Relaxed structures: Fd-3m LuIr2(110) on Fd-3m La2Zr2O7(110)

2 cells of LuIr2(110) on 1 of La2Zr2O7(110), with [001] along [1-10]; the film is strained by +2.6% and +2.6% in the plane and −2.0% along its normal. The learned potential PET-MAD placed the film on the substrate, for up to three pairs of terminations. DFT then relaxed up to 6 Å on each side of the interface, with the rest of the substrate held and the rest of the film rigid, and the same atoms of each slab alone.

The interface (40 Ir, 20 La, 20 Lu, 70 O and 20 Zr atoms), relaxed in r2SCAN+rVV10:
170
Lattice="7.6252 0 0 0 10.7837 0 0 0 48" pbc="T T F"
O 1.7 8.136 7.398
O 5.925 8.134 7.404
La 3.809 9.623 7.626
Zr 0 9.255 7.724
O 6.132 0.007 7.95
O 1.493 0.008 7.951
O 3.814 0.68 9.271
La 1.927 6.744 9.404
La 5.697 6.744 9.398
O 3.81 8.34 9.437
O 0 2.134 9.492
O 3.813 5.228 9.481
Zr 1.81 1.202 9.567
Zr 5.815 1.199 9.566
O 0 5.549 9.55
O 0.003 8.571 9.557
O 2.254 2.711 10.943
O 5.368 2.712 10.939
O 1.597 10.747 11.089
O 6.027 10.748 11.091
Zr 3.811 4.118 11.25
La 7.624 4.053 11.244
La 3.812 9.314 11.479
Zr 0 9.361 11.47
O 1.597 8.108 11.731
O 6.028 8.105 11.727
O 2.242 5.39 11.753
O 5.381 5.387 11.758
O 3.813 0 13.289
La 1.906 1.348 13.289
La 5.719 1.348 13.289
O 0 2.696 13.289
O 3.813 3.158 13.289
O 0 5.854 13.289
Zr 1.906 6.74 13.289
Zr 5.719 6.74 13.289
O 3.813 7.626 13.289
O 0 10.322 13.289
O 2.233 5.392 14.868
O 5.392 5.392 14.868
O 1.579 8.088 14.868
O 6.046 8.088 14.868
La 0 4.044 15.195
Zr 3.813 4.044 15.195
Zr 0 9.436 15.195
La 3.813 9.436 15.195
O 1.579 0 15.522
O 6.046 0 15.522
O 2.233 2.696 15.522
O 5.392 2.696 15.522
O 3.813 0.462 17.102
Zr 1.906 1.348 17.102
Zr 5.719 1.348 17.102
O 0 2.234 17.102
O 3.813 4.93 17.102
O 0 5.392 17.102
La 1.906 6.74 17.102
La 5.719 6.74 17.102
O 3.813 8.088 17.102
O 0 8.55 17.102
O 1.579 0 18.681
O 6.046 0 18.681
O 2.233 2.696 18.681
O 5.392 2.696 18.681
La 0 4.044 19.008
Zr 3.813 4.044 19.008
Zr 0 9.436 19.008
La 3.813 9.436 19.008
O 2.233 5.392 19.335
O 5.392 5.392 19.335
O 1.579 8.088 19.335
O 6.046 8.088 19.335
O 3.813 0 20.914
La 1.906 1.348 20.914
La 5.719 1.348 20.914
O 0 2.696 20.914
O 3.813 3.158 20.914
O 0 5.854 20.914
Zr 1.906 6.74 20.914
Zr 5.719 6.74 20.914
O 3.813 7.626 20.914
O 0 10.322 20.914
O 2.2 5.325 22.429
O 5.317 5.363 22.447
O 1.53 8.011 22.61
O 6.151 8.042 22.584
Zr 0.056 9.435 22.742
La 3.822 9.35 22.806
O 1.802 10.766 22.815
La 0.027 4.004 22.944
Zr 3.738 4.038 22.9
O 5.954 10.743 23.013
O 5.349 2.704 23.247
O 2.222 2.617 23.296
Zr 5.75 1.195 24.531
Zr 1.739 1.02 24.564
O 7.598 2.042 24.631
O 0.008 5.479 24.65
O 3.766 0.446 24.747
O 3.686 5.077 24.704
La 5.576 6.498 24.696
O 0.489 9.958 24.684
La 1.948 6.631 24.815
O 3.787 8.161 24.799
O 6.505 8.115 26.091
O 6.035 0.114 26.266
O 1.73 0.437 26.701
Zr 0.116 9.625 26.656
La 3.827 9.646 26.666
O 1.699 8.184 26.908
Ir 6.269 1.008 28.116
Ir 6.162 7.6 28.056
Lu 1.446 1.285 28.66
Lu 1.419 7.348 28.837
Ir 3.989 3.025 29.343
Lu 6.915 4.301 29.31
Ir 4.007 5.657 29.308
Ir 4.086 0.3 29.472
Ir 4.107 8.373 29.488
Lu 6.759 9.708 29.647
Ir 2.062 4.354 30.388
Ir 2.042 9.741 30.406
Ir 5.962 1.897 30.476
Ir 5.973 6.773 30.473
Lu 2.942 1.689 31.689
Lu 2.988 6.995 31.726
Ir 0.2 3.006 31.826
Lu 4.888 4.34 31.784
Ir 0.205 5.66 31.81
Ir 0.169 0.317 31.873
Ir 0.194 8.333 31.865
Lu 4.775 9.745 31.932
Ir 5.835 1.598 32.999
Ir 2.158 4.333 33.026
Ir 5.838 7.083 32.999
Ir 2.057 9.729 33.072
Ir 3.993 0.293 34.328
Lu 1.12 1.643 34.328
Ir 3.997 2.992 34.328
Lu 6.873 4.338 34.329
Ir 3.993 5.685 34.328
Lu 1.12 7.035 34.328
Ir 3.997 8.383 34.328
Lu 6.873 9.73 34.329
Ir 5.951 1.635 35.564
Ir 5.951 7.026 35.564
Ir 2.086 4.336 35.663
Ir 2.086 9.728 35.663
Ir 0.189 0.281 36.891
Lu 3.022 1.638 36.868
Ir 0.188 3.004 36.893
Lu 4.903 4.336 36.857
Ir 0.189 5.673 36.891
Lu 3.022 7.03 36.868
Ir 0.188 8.396 36.893
Lu 4.903 9.727 36.857
Ir 5.872 1.65 38.077
Ir 5.872 7.042 38.077
Ir 1.999 4.332 38.404
Ir 1.999 9.724 38.404
Ir 3.992 0.3 39.262
Ir 3.982 2.965 39.269
Ir 3.992 5.692 39.262
Ir 3.982 8.357 39.269
Lu 1.088 1.636 39.421
Lu 1.088 7.028 39.421
Lu 6.638 4.33 39.555
Lu 6.638 9.722 39.555
Ir 6.073 1.631 40.57
Ir 6.073 7.022 40.57

The strained slab of Fd-3m LuIr2(110) alone (40 Ir and 20 Lu atoms), relaxed in r2SCAN+rVV10:
60
Lattice="7.6252 0 0 0 10.7837 0 0 0 25.6" pbc="T T F"
Ir 6.21 1.532 6.592
Ir 6.21 7.097 6.597
Lu 6.695 4.31 7.609
Lu 6.726 9.704 7.599
Lu 1.136 1.598 7.763
Ir 4.017 2.964 7.845
Ir 4.015 5.657 7.843
Lu 1.135 7.026 7.763
Ir 4.093 0.28 7.876
Ir 4.093 8.342 7.878
Ir 2.111 9.704 8.832
Ir 2.065 4.311 8.863
Ir 5.928 1.742 9.062
Ir 5.922 6.87 9.066
Ir 0.234 0.261 10.249
Lu 3.11 1.612 10.25
Ir 0.234 8.363 10.246
Ir 0.223 2.982 10.278
Lu 4.942 4.31 10.26
Ir 0.224 5.641 10.276
Lu 3.11 7.009 10.251
Lu 4.964 9.704 10.259
Ir 5.938 1.517 11.531
Ir 2.19 4.31 11.49
Ir 5.943 7.119 11.533
Ir 2.144 9.7 11.496
Ir 4.043 0.266 12.81
Lu 1.17 1.616 12.811
Ir 4.047 2.965 12.81
Lu 6.923 4.311 12.812
Ir 4.043 5.658 12.81
Lu 1.17 7.008 12.811
Ir 4.047 8.357 12.81
Lu 6.923 9.703 12.812
Ir 6.001 1.608 14.047
Ir 6.001 7 14.047
Ir 2.136 4.309 14.146
Ir 2.136 9.701 14.146
Lu 4.953 4.309 15.34
Lu 4.953 9.701 15.34
Ir 0.239 0.254 15.374
Lu 3.072 1.611 15.351
Ir 0.238 2.978 15.376
Ir 0.239 5.646 15.374
Lu 3.072 7.003 15.351
Ir 0.238 8.369 15.376
Ir 5.922 1.623 16.56
Ir 5.922 7.015 16.56
Ir 2.049 4.305 16.887
Ir 2.049 9.697 16.887
Ir 4.042 0.274 17.745
Ir 4.042 5.666 17.745
Ir 4.032 2.938 17.752
Ir 4.032 8.33 17.752
Lu 1.138 1.609 17.904
Lu 1.138 7.001 17.904
Lu 6.688 4.303 18.038
Lu 6.688 9.695 18.038
Ir 6.123 1.604 19.053
Ir 6.123 6.996 19.053

The interface (40 Ir, 20 La, 20 Lu, 70 O and 20 Zr atoms), relaxed in r2SCAN+rVV10:
170
Lattice="7.6252 0 0 0 10.7837 0 0 0 46.08" pbc="T T F"
O 1.7 8.136 6.972
O 5.925 8.134 6.977
La 3.809 9.623 7.2
Zr 0 9.255 7.297
O 1.493 0.008 7.524
O 6.132 0.007 7.524
O 3.814 0.68 8.845
La 1.927 6.744 8.977
La 5.697 6.744 8.972
O 3.81 8.34 9.011
Zr 1.81 1.202 9.141
Zr 5.815 1.199 9.14
O 0 2.134 9.066
O 3.813 5.228 9.055
O 0 5.549 9.124
O 0.003 8.571 9.131
O 2.254 2.711 10.517
O 5.368 2.712 10.513
O 1.597 10.747 10.663
O 6.027 10.748 10.665
Zr 3.811 4.118 10.823
La 7.624 4.053 10.818
Zr 0 9.361 11.044
La 3.812 9.314 11.053
O 2.242 5.39 11.327
O 5.381 5.387 11.332
O 1.597 8.108 11.305
O 6.028 8.105 11.301
O 3.813 0 12.863
La 1.906 1.348 12.863
La 5.719 1.348 12.863
O 0 2.696 12.863
O 3.813 3.158 12.863
O 0 5.854 12.863
Zr 1.906 6.74 12.863
Zr 5.719 6.74 12.863
O 3.813 7.626 12.863
O 0 10.322 12.863
O 2.233 5.392 14.442
O 5.392 5.392 14.442
O 1.579 8.088 14.442
O 6.046 8.088 14.442
La 0 4.044 14.769
Zr 3.813 4.044 14.769
Zr 0 9.436 14.769
La 3.813 9.436 14.769
O 1.579 0 15.096
O 6.046 0 15.096
O 2.233 2.696 15.096
O 5.392 2.696 15.096
O 3.813 0.462 16.675
Zr 1.906 1.348 16.675
Zr 5.719 1.348 16.675
O 0 2.234 16.675
O 3.813 4.93 16.675
O 0 5.392 16.675
La 1.906 6.74 16.675
La 5.719 6.74 16.675
O 3.813 8.088 16.675
O 0 8.55 16.675
O 1.579 0 18.255
O 6.046 0 18.255
O 2.233 2.696 18.255
O 5.392 2.696 18.255
La 0 4.044 18.582
Zr 3.813 4.044 18.582
Zr 0 9.436 18.582
La 3.813 9.436 18.582
O 2.233 5.392 18.909
O 5.392 5.392 18.909
O 1.579 8.088 18.909
O 6.046 8.088 18.909
O 3.813 0 20.488
La 1.906 1.348 20.488
La 5.719 1.348 20.488
O 0 2.696 20.488
O 3.813 3.158 20.488
O 0 5.854 20.488
Zr 1.906 6.74 20.488
Zr 5.719 6.74 20.488
O 3.813 7.626 20.488
O 0 10.322 20.488
O 6.048 8.168 21.937
O 2.245 5.389 22.024
O 5.41 5.413 22.082
O 1.614 8.105 22.081
La 3.869 9.313 22.355
Zr 7.623 9.353 22.35
La 0.005 4.077 22.486
Zr 3.824 4.131 22.488
O 6.028 10.78 22.726
O 2.263 2.717 22.827
O 5.381 2.727 22.763
O 1.557 10.761 22.827
Zr 1.832 1.323 24.239
Zr 5.766 1.312 24.168
O 7.606 2.167 24.241
O 0.061 5.492 24.224
O 7.487 8.5 24.234
O 3.8 5.106 24.291
La 1.983 6.691 24.299
O 3.999 8.16 24.3
O 3.8 0.633 24.453
La 5.711 6.547 24.534
O 6.176 0.084 25.807
Zr 0.053 9.391 26.026
O 1.445 0.331 26.1
O 1.849 8.317 26.053
La 3.896 9.612 26.179
O 6.046 8.218 26.72
Ir 5.805 0.804 27.749
Ir 1.67 3.688 27.835
Ir 5.562 6.424 27.826
Ir 1.602 8.642 28.114
Lu 1.249 0.84 28.182
Lu 6.574 3.431 28.787
Lu 6.511 8.889 28.939
Ir 3.845 2.207 29.042
Ir 3.854 4.833 28.98
Lu 0.876 6.135 28.956
Ir 3.819 10.286 29.163
Ir 3.761 7.57 29.298
Ir 5.725 0.877 30.331
Ir 1.83 3.438 30.312
Ir 5.731 6.061 30.325
Ir 1.911 9.167 30.506
Lu 2.766 0.921 31.479
Lu 4.725 3.504 31.516
Ir 7.554 2.197 31.602
Ir 7.594 4.836 31.593
Lu 2.832 6.175 31.575
Ir 7.511 7.577 31.627
Lu 4.697 8.934 31.643
Ir 7.506 10.248 31.658
Ir 5.656 0.862 32.934
Ir 1.925 3.525 32.891
Ir 5.67 6.206 32.906
Ir 1.788 8.766 32.974
Lu 0.886 0.804 34.164
Ir 3.762 2.153 34.164
Lu 6.639 3.5 34.165
Ir 3.759 4.846 34.164
Lu 0.886 6.196 34.164
Ir 3.762 7.545 34.164
Lu 6.639 8.891 34.165
Ir 3.759 10.238 34.164
Ir 5.68 0.801 35.481
Ir 1.847 3.497 35.486
Ir 5.68 6.192 35.481
Ir 1.847 8.889 35.486
Lu 2.864 0.8 36.624
Lu 4.662 3.499 36.622
Lu 2.864 6.192 36.624
Lu 4.662 8.891 36.622
Ir 7.575 2.152 36.687
Ir 7.574 4.847 36.683
Ir 7.575 7.544 36.687
Ir 7.574 10.239 36.683
Ir 5.778 0.803 38.163
Ir 1.749 3.498 38.169
Ir 5.778 6.195 38.163
Ir 1.749 8.889 38.169
Ir 3.763 2.148 38.983
Ir 3.764 4.846 38.978
Ir 3.763 7.54 38.983
Ir 3.764 10.238 38.978
Lu 1.014 0.805 39.104
Lu 6.505 3.498 39.105
Lu 1.014 6.197 39.104
Lu 6.505 8.889 39.105

The strained slab of Fd-3m LuIr2(110) alone (40 Ir and 20 Lu atoms), relaxed in r2SCAN+rVV10:
60
Lattice="7.6252 0 0 0 10.7837 0 0 0 25.6" pbc="T T F"
Ir 5.882 0.774 7.209
Ir 1.707 3.516 7.207
Ir 5.873 6.167 7.21
Ir 1.705 8.895 7.207
Lu 0.992 0.798 8.159
Lu 6.592 3.502 8.161
Lu 0.989 6.191 8.16
Lu 6.592 8.894 8.161
Ir 3.783 2.157 8.411
Ir 3.793 4.853 8.41
Ir 3.782 7.55 8.411
Ir 3.796 10.247 8.411
Ir 5.728 0.848 9.675
Ir 1.851 3.479 9.676
Ir 5.726 6.238 9.676
Ir 1.852 8.889 9.676
Lu 2.861 0.817 10.846
Lu 4.716 3.514 10.846
Lu 2.861 6.21 10.845
Lu 4.716 8.907 10.846
Ir 7.599 2.171 10.941
Ir 7.61 4.87 10.947
Ir 7.599 7.563 10.94
Ir 7.61 10.262 10.947
Ir 5.673 0.795 12.231
Ir 1.898 3.535 12.236
Ir 5.676 6.187 12.231
Ir 1.898 8.918 12.237
Lu 0.914 0.821 13.479
Ir 3.791 2.169 13.479
Lu 6.667 3.516 13.48
Ir 3.787 4.862 13.479
Lu 0.914 6.212 13.479
Ir 3.791 7.561 13.479
Lu 6.667 8.908 13.48
Ir 3.787 10.254 13.479
Ir 5.708 0.817 14.797
Ir 1.875 3.513 14.801
Ir 5.708 6.208 14.797
Ir 1.875 8.905 14.801
Lu 2.893 0.816 15.939
Lu 4.69 3.515 15.937
Lu 2.893 6.208 15.939
Lu 4.69 8.907 15.937
Ir 7.603 2.168 16.002
Ir 7.602 4.863 15.999
Ir 7.603 7.56 16.002
Ir 7.602 10.255 15.999
Ir 5.806 0.82 17.478
Ir 1.778 3.514 17.484
Ir 5.806 6.211 17.478
Ir 1.778 8.906 17.484
Ir 3.791 2.164 18.298
Ir 3.792 4.862 18.293
Ir 3.791 7.556 18.298
Ir 3.792 10.254 18.293
Lu 1.042 0.821 18.419
Lu 6.533 3.514 18.42
Lu 1.042 6.213 18.419
Lu 6.533 8.906 18.42

The interface (40 Ir, 20 La, 20 Lu, 70 O and 20 Zr atoms), relaxed in r2SCAN+rVV10:
170
Lattice="7.6252 0 0 0 10.7837 0 0 0 46.08" pbc="T T F"
O 1.7 8.136 6.754
O 5.925 8.134 6.76
La 3.809 9.623 6.982
Zr 0 9.255 7.08
O 1.493 0.008 7.307
O 6.132 0.007 7.306
O 3.814 0.68 8.627
O 0 2.134 8.848
O 3.813 5.228 8.837
La 1.927 6.744 8.76
La 5.697 6.744 8.754
O 3.81 8.34 8.793
Zr 1.81 1.202 8.923
Zr 5.815 1.199 8.922
O 0 5.549 8.906
O 0.003 8.571 8.913
O 2.254 2.711 10.299
O 5.368 2.712 10.295
O 1.597 10.747 10.445
O 6.027 10.748 10.447
Zr 3.811 4.118 10.606
La 7.624 4.053 10.6
La 3.812 9.314 10.835
Zr 0 9.361 10.826
O 2.242 5.39 11.11
O 5.381 5.387 11.115
O 1.597 8.108 11.088
O 6.028 8.105 11.083
O 3.813 0 12.645
La 1.906 1.348 12.645
La 5.719 1.348 12.645
O 0 2.696 12.645
O 3.813 3.158 12.645
O 0 5.854 12.645
Zr 1.906 6.74 12.645
Zr 5.719 6.74 12.645
O 3.813 7.626 12.645
O 0 10.322 12.645
O 2.233 5.392 14.225
O 5.392 5.392 14.225
O 1.579 8.088 14.225
O 6.046 8.088 14.225
La 0 4.044 14.551
Zr 3.813 4.044 14.551
Zr 0 9.436 14.551
La 3.813 9.436 14.551
O 1.579 0 14.878
O 6.046 0 14.878
O 2.233 2.696 14.878
O 5.392 2.696 14.878
O 3.813 0.462 16.458
Zr 1.906 1.348 16.458
Zr 5.719 1.348 16.458
O 0 2.234 16.458
O 3.813 4.93 16.458
O 0 5.392 16.458
La 1.906 6.74 16.458
La 5.719 6.74 16.458
O 3.813 8.088 16.458
O 0 8.55 16.458
O 1.579 0 18.037
O 6.046 0 18.037
O 2.233 2.696 18.037
O 5.392 2.696 18.037
La 0 4.044 18.364
Zr 3.813 4.044 18.364
Zr 0 9.436 18.364
La 3.813 9.436 18.364
O 2.233 5.392 18.691
O 5.392 5.392 18.691
O 1.579 8.088 18.691
O 6.046 8.088 18.691
O 3.813 0 20.27
La 1.906 1.348 20.27
La 5.719 1.348 20.27
O 0 2.696 20.27
O 3.813 3.158 20.27
O 0 5.854 20.27
Zr 1.906 6.74 20.27
Zr 5.719 6.74 20.27
O 3.813 7.626 20.27
O 0 10.322 20.27
O 2.233 5.388 21.817
O 5.345 5.414 21.826
O 1.572 8.127 21.787
O 6.05 8.109 21.852
La 3.834 9.282 22.08
Zr 7.608 9.383 22.189
La 0.014 4.093 22.256
Zr 3.799 4.087 22.265
O 5.984 0.038 22.435
O 5.455 2.765 22.476
O 2.23 2.672 22.59
O 1.623 10.753 22.605
Zr 5.835 1.377 23.933
Zr 1.811 1.286 24.047
O 7.619 5.513 24.018
O 0.032 2.231 24.117
O 3.757 5.069 24.068
La 1.918 6.723 24.07
O 3.767 8.266 24.102
O 0.198 8.552 24.069
La 5.601 6.547 24.199
O 3.839 1.013 24.403
O 6.287 10.639 25.176
La 4.18 9.896 25.831
O 1.464 0.041 25.906
O 5.884 8.077 25.949
Zr 7.573 9.189 25.994
O 1.502 7.668 26.447
Lu 0.934 0.83 27.912
Lu 0.677 6.207 27.895
Ir 5.458 7.538 27.938
Ir 5.571 2.233 28.065
Lu 2.893 3.526 28.057
Ir 5.694 4.872 28.064
Lu 2.603 8.571 28.162
Ir 5.753 10.391 28.184
Ir 3.628 0.8 29.005
Ir 0.019 3.471 29.002
Ir 3.729 6.105 29.114
Ir 7.563 8.842 29.053
Ir 1.818 4.787 30.416
Lu 4.751 8.889 30.443
Ir 1.82 10.181 30.439
Lu 6.617 0.815 30.478
Ir 1.834 2.099 30.473
Lu 4.754 3.443 30.486
Lu 6.533 6.163 30.479
Ir 1.763 7.422 30.477
Ir 3.766 0.747 31.625
Ir 7.492 3.449 31.611
Ir 3.777 6.168 31.654
Ir 7.515 8.844 31.655
Lu 0.893 0.758 32.969
Ir 5.639 2.105 32.968
Lu 2.766 3.455 32.968
Ir 5.642 4.804 32.968
Lu 0.893 6.15 32.969
Ir 5.639 7.497 32.968
Lu 2.766 8.847 32.968
Ir 5.642 10.196 32.968
Ir 3.734 0.758 34.254
Ir 7.548 3.453 34.253
Ir 3.734 6.15 34.254
Ir 7.548 8.845 34.253
Ir 1.83 2.11 35.549
Ir 1.83 7.502 35.549
Lu 6.59 0.757 35.595
Lu 4.694 3.45 35.598
Ir 1.826 4.806 35.551
Lu 6.59 6.149 35.595
Lu 4.694 8.842 35.598
Ir 1.826 10.198 35.551
Ir 3.758 0.759 36.813
Ir 7.524 3.457 36.81
Ir 3.758 6.151 36.813
Ir 7.524 8.848 36.81
Ir 5.651 2.098 38.079
Ir 5.635 4.794 38.078
Ir 5.651 7.49 38.079
Ir 5.635 10.186 38.078
Lu 0.812 0.744 38.329
Lu 2.842 3.443 38.324
Lu 0.812 6.136 38.329
Lu 2.842 8.835 38.324
Ir 3.519 0.749 39.295
Ir 0.163 3.437 39.292
Ir 3.519 6.141 39.295
Ir 0.163 8.829 39.292

The strained slab of Fd-3m LuIr2(110) alone (40 Ir and 20 Lu atoms), relaxed in r2SCAN+rVV10:
60
Lattice="7.6252 0 0 0 10.7837 0 0 0 25.6" pbc="T T F"
Lu 0.804 0.743 7.212
Lu 2.913 3.439 7.212
Lu 0.804 6.135 7.212
Lu 2.913 8.83 7.212
Ir 5.671 2.089 7.255
Ir 5.671 4.785 7.254
Ir 5.672 7.481 7.255
Ir 5.671 10.177 7.254
Ir 3.676 0.742 8.16
Ir 0.041 3.438 8.159
Ir 3.676 6.133 8.16
Ir 0.041 8.83 8.159
Lu 6.548 0.743 9.624
Ir 1.861 2.094 9.586
Lu 4.796 3.439 9.624
Ir 1.855 4.79 9.586
Lu 6.548 6.135 9.624
Ir 1.861 7.486 9.586
Lu 4.796 8.83 9.624
Ir 1.855 10.182 9.586
Ir 3.802 0.741 10.77
Ir 7.54 3.437 10.77
Ir 3.802 6.133 10.77
Ir 7.54 8.829 10.77
Lu 0.923 0.743 12.11
Ir 5.669 2.09 12.109
Lu 2.796 3.44 12.109
Ir 5.673 4.789 12.109
Lu 0.923 6.135 12.11
Ir 5.669 7.482 12.109
Lu 2.796 8.832 12.109
Ir 5.673 10.181 12.109
Ir 3.764 0.743 13.395
Ir 7.578 3.438 13.394
Ir 3.764 6.135 13.395
Ir 7.578 8.83 13.394
Lu 6.62 0.742 14.735
Ir 1.861 2.095 14.69
Lu 4.724 3.435 14.738
Ir 1.857 4.791 14.692
Lu 6.62 6.134 14.735
Ir 1.861 7.487 14.69
Lu 4.724 8.827 14.738
Ir 1.857 10.183 14.692
Ir 3.789 0.744 15.953
Ir 7.554 3.441 15.95
Ir 3.789 6.136 15.953
Ir 7.554 8.833 15.95
Ir 5.681 2.083 17.22
Ir 5.665 4.779 17.218
Ir 5.681 7.475 17.22
Ir 5.665 10.171 17.218
Lu 0.842 0.729 17.47
Lu 2.872 3.428 17.465
Lu 0.842 6.121 17.47
Lu 2.872 8.82 17.465
Ir 3.549 0.734 18.435
Ir 0.193 3.422 18.433
Ir 3.549 6.126 18.435
Ir 0.193 8.814 18.433
